Relaxed structures from a DFT study of interstitial Cu at the 30° Shockley partial in Ge (Fd-3m)

They can include metastable forms and reference structures, such as a clean host or a free molecule. Learned potentials proposed many of the starting structures, and made any amorphous part.

The defect in the dipole's cell (CuGe576, charge +1), relaxed in r2SCAN:
577
Lattice="21.4749 -19.7064 0.976 20.3655 19.7064 -0.8394 0 0 16.0607" pbc="T T T"
Ge 12.519 9.418 -0.344
Ge 28.772 10.251 -0.283
Ge 17.225 6.144 -0.165
Ge 26.491 6.963 -0.193
Ge 19.528 9.416 -0.152
Ge 26.472 9.412 -0.201
Ge 14.858 10.231 -0.22
Ge 14.891 12.7 -0.201
Ge 21.937 2.86 -0.055
Ge 17.277 3.686 -0.096
Ge 24.238 3.687 -0.084
Ge 24.185 6.14 -0.139
Ge 19.546 6.958 -0.137
Ge 21.847 10.233 -0.148
Ge 21.856 12.691 -0.117
Ge 17.229 13.514 -0.129
Ge 24.171 13.512 -0.145
Ge 17.291 15.975 -0.051
Ge 24.208 15.969 -0.077
Ge 19.63 16.808 -0.025
Ge 19.741 -0.417 0.086
Ge 15.198 0.403 0.071
Ge 22.039 0.405 0.062
Ge 12.934 -0.432 0.152
Ge 12.969 -2.903 0.286
Ge 26.88 -2.859 0.261
Ge 29.326 -6.949 0.42
Ge 31.676 -3.595 0.449
Ge 10.749 -6.305 0.459
Ge 31.662 -6.094 0.514
Ge 10.741 -3.899 0.458
Ge 8.412 -7.025 0.583
Ge 6.145 -2.897 0.7
Ge 34.051 -2.844 0.867
Ge 6.207 -0.412 0.876
Ge 3.951 0.427 0.975
Ge 41.303 -0.426 1.109
Ge 39.02 0.418 1.169
Ge 4.236 2.886 1.202
Ge 34.288 -0.395 1.328
Ge 6.605 3.686 1.281
Ge 6.649 6.154 1.367
Ge 34.583 3.773 1.49
Ge 34.588 6.214 1.535
Ge 8.998 6.938 1.578
Ge 11.35 10.258 1.635
Ge 32.272 3.03 1.727
Ge 13.713 6.135 1.744
Ge 29.956 7.009 1.667
Ge 29.945 9.449 1.693
Ge 9.601 -0.656 1.792
Ge 11.435 2.809 1.751
Ge 13.754 3.669 1.83
Ge 27.664 6.157 1.803
Ge 16.041 6.957 1.826
Ge 16.033 9.421 1.804
Ge 25.314 10.226 1.817
Ge 25.316 12.676 1.843
Ge 18.456 2.861 1.936
Ge 25.409 2.868 1.924
Ge 20.767 3.68 1.941
Ge 27.7 3.703 1.854
Ge 20.712 6.136 1.881
Ge 23.024 6.955 1.87
Ge 23.003 9.409 1.856
Ge 18.361 10.235 1.852
Ge 18.381 12.697 1.884
Ge 20.706 13.516 1.901
Ge 30.044 -0.359 1.981
Ge 25.546 0.413 2.017
Ge 20.758 15.975 1.976
Ge 23.08 16.806 1.955
Ge 16.284 -0.421 2.133
Ge 23.247 -0.418 2.06
Ge 11.749 0.381 2.132
Ge 18.583 0.407 2.09
Ge 18.773 -16.816 2.19
Ge 21.095 -15.985 2.17
Ge 21.142 -13.526 2.246
Ge 21.063 -3.691 2.209
Ge 16.419 -2.877 2.224
Ge 23.375 -2.871 2.214
Ge 16.532 -12.686 2.304
Ge 23.469 -12.707 2.262
Ge 16.527 -10.236 2.331
Ge 23.481 -10.245 2.295
Ge 18.838 -9.419 2.291
Ge 25.811 -9.431 2.342
Ge 18.812 -6.965 2.279
Ge 25.796 -6.966 2.322
Ge 14.173 -6.167 2.346
Ge 21.125 -6.147 2.267
Ge 14.128 -3.713 2.291
Ge 28.051 -3.677 2.33
Ge 32.236 0.636 2.296
Ge 28.128 -6.145 2.4
Ge 9.583 -3.013 2.432
Ge 30.374 -2.803 2.353
Ge 30.493 -10.281 2.507
Ge 11.897 -9.463 2.455
Ge 11.883 -7.024 2.479
Ge 32.862 -6.962 2.539
Ge 7.257 -6.22 2.61
Ge 7.279 -3.781 2.654
Ge 35.206 -6.175 2.774
Ge 7.581 0.373 2.8
Ge 35.258 -3.709 2.852
Ge 37.622 -2.896 2.943
Ge 2.836 -0.428 2.976
Ge 0.553 0.417 3.037
Ge 37.902 -0.436 3.17
Ge 35.648 0.413 3.258
Ge 7.803 2.822 3.27
Ge 35.713 2.894 3.444
Cu 32.254 -1.538 3.592
Ge 10.177 6.079 3.622
Ge 33.433 7.01 3.566
Ge 10.173 3.582 3.684
Ge 31.08 3.886 3.689
Ge 31.094 6.298 3.688
Ge 12.512 6.935 3.723
Ge 12.519 9.421 3.677
Ge 28.789 10.234 3.732
Ge 26.502 6.968 3.82
Ge 26.478 9.418 3.813
Ge 14.855 10.237 3.8
Ge 14.882 12.71 3.827
Ge 14.948 2.852 3.882
Ge 28.853 2.895 3.864
Ge 17.27 3.678 3.922
Ge 24.247 3.684 3.931
Ge 17.218 6.138 3.851
Ge 24.197 6.14 3.875
Ge 19.54 6.955 3.879
Ge 19.527 9.414 3.862
Ge 21.847 10.234 3.867
Ge 21.863 12.693 3.896
Ge 17.221 13.517 3.895
Ge 24.181 13.513 3.868
Ge 24.229 15.972 3.932
Ge 28.904 0.427 4.005
Ge 21.945 2.862 3.958
Ge 17.274 15.978 3.98
Ge 19.612 16.808 3.999
Ge 19.79 -0.415 4.087
Ge 26.635 -0.407 4.081
Ge 15.072 0.4 4.12
Ge 22.087 0.408 4.064
Ge 22.225 -16.817 4.17
Ge 17.65 -15.975 4.224
Ge 24.565 -15.987 4.194
Ge 17.591 -3.697 4.232
Ge 24.55 -3.696 4.248
Ge 19.893 -2.87 4.205
Ge 12.766 -0.457 4.23
Ge 17.676 -13.52 4.292
Ge 24.622 -13.526 4.274
Ge 19.992 -12.7 4.264
Ge 26.962 -12.716 4.34
Ge 19.995 -10.242 4.295
Ge 15.369 -9.423 4.349
Ge 22.315 -9.426 4.299
Ge 15.345 -6.973 4.341
Ge 22.29 -6.968 4.285
Ge 17.65 -6.15 4.287
Ge 24.613 -6.154 4.314
Ge 12.971 -2.905 4.308
Ge 26.862 -2.855 4.303
Ge 13.07 -10.264 4.431
Ge 26.984 -10.245 4.365
Ge 29.323 -6.952 4.439
Ge 29.327 -9.438 4.487
Ge 10.701 -6.176 4.483
Ge 31.686 -6.161 4.518
Ge 10.684 -3.713 4.49
Ge 31.654 -3.669 4.546
Ge 8.408 -7.025 4.599
Ge 6.188 -2.927 4.706
Ge 6.404 -0.461 4.822
Ge 34.121 -2.849 4.869
Ge 4.103 0.407 4.939
Ge 32.321 0.616 4.981
Ge 41.234 -0.426 5.169
Ge 38.949 0.419 5.243
Ge 4.258 2.876 5.205
Ge 34.505 -0.397 5.274
Ge 6.619 3.677 5.276
Ge 6.658 6.148 5.372
Ge 34.592 3.766 5.475
Ge 34.591 6.208 5.549
Ge 32.282 3.008 5.587
Ge 9.004 6.936 5.588
Ge 29.951 7.014 5.738
Ge 29.944 9.452 5.736
Ge 11.347 10.264 5.654
Ge 11.404 2.791 5.781
Ge 13.737 3.651 5.85
Ge 13.702 6.123 5.764
Ge 27.657 6.16 5.826
Ge 16.034 6.949 5.842
Ge 16.03 9.415 5.818
Ge 25.313 10.223 5.832
Ge 30.246 -0.375 5.95
Ge 18.46 2.862 5.948
Ge 27.695 3.707 5.872
Ge 20.714 6.137 5.893
Ge 23.026 6.954 5.881
Ge 23.002 9.408 5.87
Ge 18.361 10.23 5.867
Ge 18.385 12.691 5.896
Ge 25.31 12.672 5.864
Ge 20.711 13.515 5.912
Ge 25.405 2.869 5.95
Ge 20.77 3.681 5.953
Ge 20.767 15.974 5.984
Ge 23.092 16.807 5.961
Ge 16.322 -0.423 6.097
Ge 23.217 -0.419 6.108
Ge 18.611 0.408 6.072
Ge 25.506 0.414 6.085
Ge 18.762 -16.814 6.217
Ge 21.087 -15.983 6.194
Ge 21.058 -3.693 6.227
Ge 16.424 -2.878 6.231
Ge 23.368 -2.873 6.234
Ge 21.137 -13.525 6.266
Ge 16.534 -12.688 6.315
Ge 23.463 -12.703 6.281
Ge 16.526 -10.237 6.346
Ge 23.48 -10.242 6.311
Ge 18.838 -9.42 6.309
Ge 18.809 -6.966 6.299
Ge 25.8 -6.964 6.337
Ge 21.121 -6.149 6.286
Ge 14.134 -3.716 6.311
Ge 28.079 -3.672 6.345
Ge 11.574 0.355 6.254
Ge 11.898 -9.466 6.443
Ge 25.811 -9.429 6.361
Ge 11.887 -7.029 6.441
Ge 14.179 -6.17 6.353
Ge 28.133 -6.141 6.42
Ge 30.408 -2.81 6.446
Ge 30.494 -10.283 6.525
Ge 32.844 -6.954 6.601
Ge 7.25 -6.226 6.631
Ge 9.55 -3.002 6.581
Ge 7.256 -3.79 6.702
Ge 35.188 -6.157 6.801
Ge 35.235 -3.684 6.932
Ge 2.904 -0.425 6.932
Ge 7.394 0.411 6.925
Ge 37.598 -2.881 6.974
Ge 0.62 0.417 7.006
Ge 37.767 -0.414 7.245
Ge 9.53 -0.65 7.255
Ge 7.766 2.845 7.304
Ge 35.475 0.461 7.392
Ge 35.664 2.925 7.481
Ge 10.168 6.084 7.642
Ge 33.434 7.01 7.58
Ge 10.155 3.589 7.706
Ge 31.149 3.694 7.696
Ge 31.141 6.161 7.693
Ge 12.506 6.937 7.739
Ge 12.517 9.421 7.692
Ge 28.772 10.25 7.748
Ge 26.491 6.962 7.839
Ge 26.472 9.412 7.83
Ge 14.856 10.236 7.81
Ge 14.886 12.708 7.837
Ge 14.963 2.852 7.894
Ge 28.859 2.893 7.874
Ge 17.277 3.686 7.934
Ge 24.238 3.687 7.95
Ge 17.225 6.144 7.865
Ge 24.186 6.14 7.892
Ge 19.546 6.958 7.893
Ge 19.528 9.416 7.879
Ge 21.847 10.233 7.882
Ge 21.856 12.691 7.913
Ge 17.226 13.515 7.904
Ge 24.171 13.512 7.885
Ge 29.05 0.447 7.968
Ge 21.937 2.86 7.976
Ge 17.288 15.976 7.986
Ge 24.209 15.969 7.952
Ge 19.628 16.808 8.007
Ge 19.741 -0.418 8.115
Ge 26.747 -0.414 8.065
Ge 15.197 0.403 8.101
Ge 22.038 0.405 8.093
Ge 22.241 -16.817 8.179
Ge 17.624 -15.978 8.246
Ge 24.578 -15.99 8.198
Ge 17.582 -3.695 8.249
Ge 19.884 -2.872 8.222
Ge 12.934 -0.432 8.181
Ge 17.666 -13.521 8.312
Ge 24.628 -13.529 8.282
Ge 19.985 -12.702 8.282
Ge 26.968 -12.725 8.35
Ge 19.995 -10.244 8.312
Ge 22.315 -9.425 8.316
Ge 22.295 -6.967 8.3
Ge 17.639 -6.15 8.305
Ge 24.618 -6.151 8.328
Ge 24.554 -3.691 8.262
Ge 12.969 -2.903 8.316
Ge 26.873 -2.865 8.31
Ge 26.986 -10.253 8.379
Ge 13.052 -10.248 8.446
Ge 15.362 -9.43 8.365
Ge 15.333 -6.979 8.359
Ge 29.324 -9.438 8.503
Ge 29.325 -6.953 8.459
Ge 10.749 -6.305 8.489
Ge 10.741 -3.899 8.488
Ge 31.665 -3.604 8.52
Ge 8.412 -7.025 8.612
Ge 31.66 -6.098 8.561
Ge 6.145 -2.898 8.73
Ge 34.033 -2.827 8.922
Ge 6.206 -0.412 8.906
Ge 3.951 0.427 9.005
Ge 41.308 -0.426 9.142
Ge 39.028 0.419 9.208
Ge 4.237 2.885 9.232
Ge 6.605 3.686 9.311
Ge 34.264 -0.381 9.387
Ge 6.649 6.153 9.398
Ge 34.563 3.773 9.529
Ge 34.587 6.21 9.57
Ge 8.998 6.938 9.609
Ge 32.26 3 9.75
Ge 29.956 7.007 9.7
Ge 29.945 9.447 9.723
Ge 11.348 10.265 9.67
Ge 9.601 -0.656 9.822
Ge 11.434 2.809 9.781
Ge 13.713 6.136 9.774
Ge 27.664 6.156 9.833
Ge 16.032 9.423 9.833
Ge 25.314 10.227 9.846
Ge 13.754 3.669 9.86
Ge 27.703 3.702 9.891
Ge 20.711 6.137 9.911
Ge 16.041 6.958 9.855
Ge 23.024 6.956 9.9
Ge 23.003 9.409 9.886
Ge 18.361 10.236 9.882
Ge 18.38 12.697 9.914
Ge 25.316 12.676 9.872
Ge 20.706 13.516 9.931
Ge 18.455 2.861 9.966
Ge 25.411 2.867 9.956
Ge 20.767 3.681 9.971
Ge 20.759 15.974 10.006
Ge 23.081 16.805 9.985
Ge 23.242 -0.419 10.091
Ge 30.089 -0.393 10.051
Ge 18.581 0.407 10.12
Ge 25.54 0.411 10.051
Ge 18.772 -16.814 10.224
Ge 21.094 -15.985 10.201
Ge 21.061 -3.692 10.24
Ge 23.371 -2.872 10.247
Ge 16.283 -0.421 10.162
Ge 11.749 0.381 10.162
Ge 21.142 -13.526 10.277
Ge 16.529 -12.686 10.336
Ge 23.468 -12.708 10.293
Ge 23.48 -10.247 10.326
Ge 18.838 -9.42 10.322
Ge 18.811 -6.966 10.309
Ge 21.124 -6.147 10.298
Ge 14.127 -3.713 10.321
Ge 16.419 -2.877 10.255
Ge 16.526 -10.237 10.362
Ge 25.81 -9.434 10.374
Ge 25.795 -6.97 10.353
Ge 14.173 -6.167 10.376
Ge 28.123 -6.148 10.437
Ge 28.077 -3.683 10.356
Ge 30.396 -2.82 10.441
Ge 32.238 0.644 10.386
Ge 30.493 -10.282 10.54
Ge 11.897 -9.462 10.485
Ge 11.883 -7.024 10.509
Ge 9.583 -3.013 10.462
Ge 32.847 -6.955 10.601
Ge 7.258 -6.221 10.64
Ge 7.279 -3.782 10.684
Ge 35.195 -6.166 10.809
Ge 7.58 0.373 10.831
Ge 35.245 -3.7 10.899
Ge 37.614 -2.896 10.976
Ge 2.84 -0.428 11.007
Ge 0.558 0.417 11.069
Ge 37.901 -0.438 11.202
Ge 35.646 0.403 11.303
Ge 7.803 2.822 11.3
Ge 35.704 2.887 11.478
Ge 33.43 7.013 11.597
Ge 10.173 3.582 11.715
Ge 31.096 3.885 11.721
Ge 10.177 6.079 11.653
Ge 31.093 6.291 11.72
Ge 12.518 9.42 11.707
Ge 12.512 6.936 11.754
Ge 26.502 6.971 11.848
Ge 26.478 9.42 11.843
Ge 14.855 10.238 11.828
Ge 28.79 10.232 11.763
Ge 14.948 2.852 11.912
Ge 28.866 2.892 11.893
Ge 17.218 6.138 11.881
Ge 24.197 6.14 11.904
Ge 19.54 6.955 11.909
Ge 19.527 9.414 11.892
Ge 21.847 10.234 11.897
Ge 14.88 12.709 11.855
Ge 21.864 12.692 11.925
Ge 17.219 13.516 11.925
Ge 24.182 13.513 11.898
Ge 28.896 0.422 12.024
Ge 21.945 2.862 11.988
Ge 17.27 3.678 11.951
Ge 24.247 3.685 11.96
Ge 17.276 15.977 12.007
Ge 24.229 15.971 11.962
Ge 19.613 16.807 12.029
Ge 19.787 -0.415 12.117
Ge 26.633 -0.414 12.108
Ge 22.083 0.408 12.093
Ge 22.226 -16.817 12.201
Ge 24.565 -15.988 12.224
Ge 19.891 -2.87 12.236
Ge 15.072 0.4 12.15
Ge 17.641 -15.978 12.255
Ge 17.675 -13.522 12.323
Ge 24.622 -13.526 12.304
Ge 19.99 -12.702 12.295
Ge 19.994 -10.243 12.326
Ge 22.314 -9.427 12.329
Ge 22.29 -6.969 12.315
Ge 17.65 -6.15 12.318
Ge 24.611 -6.155 12.344
Ge 17.59 -3.697 12.263
Ge 24.553 -3.697 12.277
Ge 12.971 -2.905 12.338
Ge 26.866 -2.862 12.319
Ge 12.765 -0.458 12.26
Ge 26.961 -12.716 12.371
Ge 26.986 -10.246 12.395
Ge 15.368 -9.422 12.379
Ge 15.345 -6.973 12.371
Ge 13.069 -10.263 12.462
Ge 29.325 -9.434 12.517
Ge 29.333 -6.951 12.468
Ge 10.701 -6.176 12.513
Ge 10.684 -3.713 12.52
Ge 31.688 -3.603 12.505
Ge 8.409 -7.026 12.63
Ge 31.672 -6.097 12.563
Ge 6.188 -2.928 12.736
Ge 34.078 -2.858 12.903
Ge 6.405 -0.461 12.853
Ge 32.313 0.637 12.95
Ge 4.105 0.406 12.97
Ge 41.237 -0.427 13.2
Ge 4.259 2.876 13.235
Ge 34.45 -0.425 13.277
Ge 38.952 0.415 13.271
Ge 6.619 3.678 13.306
Ge 6.659 6.148 13.402
Ge 34.588 3.78 13.504
Ge 32.295 2.987 13.624
Ge 34.595 6.215 13.576
Ge 9.004 6.937 13.618
Ge 11.347 10.268 13.683
Ge 11.404 2.791 13.812
Ge 13.703 6.121 13.793
Ge 29.953 7.012 13.768
Ge 16.031 9.414 13.846
Ge 29.945 9.45 13.768
Ge 30.265 -0.368 13.942
Ge 13.737 3.65 13.88
Ge 27.696 3.713 13.89
Ge 20.714 6.137 13.923
Ge 27.657 6.164 13.853
Ge 16.034 6.948 13.871
Ge 23.026 6.955 13.91
Ge 23.002 9.408 13.9
Ge 18.361 10.229 13.896
Ge 25.313 10.223 13.863
Ge 18.386 12.691 13.924
Ge 25.31 12.672 13.894
Ge 20.712 13.514 13.942
Ge 18.46 2.863 13.978
Ge 25.406 2.87 13.978
Ge 20.77 3.682 13.983
Ge 20.768 15.973 14.013
Ge 23.092 16.807 13.991
Ge 16.322 -0.423 14.128
Ge 23.213 -0.419 14.136
Ge 18.61 0.409 14.103
Ge 25.499 0.415 14.106
Ge 18.761 -16.817 14.245
Ge 21.086 -15.984 14.224
Ge 21.137 -13.525 14.295
Ge 16.535 -12.682 14.344
Ge 23.463 -12.703 14.311
Ge 23.481 -10.241 14.341
Ge 18.839 -9.418 14.339
Ge 18.81 -6.965 14.329
Ge 21.122 -6.148 14.316
Ge 14.133 -3.716 14.342
Ge 21.06 -3.692 14.257
Ge 16.424 -2.878 14.262
Ge 23.369 -2.872 14.261
Ge 11.574 0.355 14.285
Ge 16.528 -10.234 14.376
Ge 25.812 -9.427 14.39
Ge 25.803 -6.961 14.366
Ge 14.179 -6.169 14.384
Ge 28.135 -6.135 14.442
Ge 28.097 -3.664 14.359
Ge 30.43 -2.802 14.422
Ge 11.897 -9.464 14.473
Ge 11.887 -7.028 14.472
Ge 30.495 -10.282 14.553
Ge 32.842 -6.951 14.613
Ge 9.55 -3.002 14.612
Ge 7.25 -6.227 14.661
Ge 7.256 -3.79 14.732
Ge 35.188 -6.165 14.832
Ge 35.237 -3.697 14.921
Ge 37.596 -2.889 15
Ge 2.905 -0.425 14.963
Ge 0.62 0.417 15.036
Ge 7.395 0.411 14.955
Ge 9.531 -0.65 15.286
Ge 37.758 -0.42 15.265
Ge 7.767 2.845 15.334
Ge 35.46 0.451 15.364
Ge 35.665 2.916 15.494
Ge 33.434 7.013 15.607
Ge 10.155 3.589 15.736
Ge 31.156 3.691 15.714
Ge 10.168 6.083 15.671
Ge 31.144 6.159 15.729
Ge 12.507 6.934 15.769
Ge 29.04 0.465 15.933
Ge 14.963 2.852 15.924
Ge 28.858 2.908 15.894
Ge 26.744 -0.408 16.082
Ge 22.241 -16.817 16.208
Ge 24.579 -15.989 16.228
Ge 17.624 -15.982 16.274
Ge 17.665 -13.523 16.339
Ge 24.629 -13.528 16.311
Ge 19.984 -12.703 16.312
Ge 19.995 -10.244 16.341
Ge 22.315 -9.425 16.346
Ge 22.296 -6.966 16.33
Ge 17.639 -6.15 16.335
Ge 17.583 -3.694 16.28
Ge 24.559 -3.69 16.289
Ge 19.885 -2.872 16.252
Ge 26.969 -12.723 16.38
Ge 26.987 -10.251 16.408
Ge 15.363 -9.429 16.395
Ge 15.334 -6.978 16.389
Ge 24.619 -6.149 16.356
Ge 13.052 -10.246 16.477
Ge 29.324 -9.435 16.53
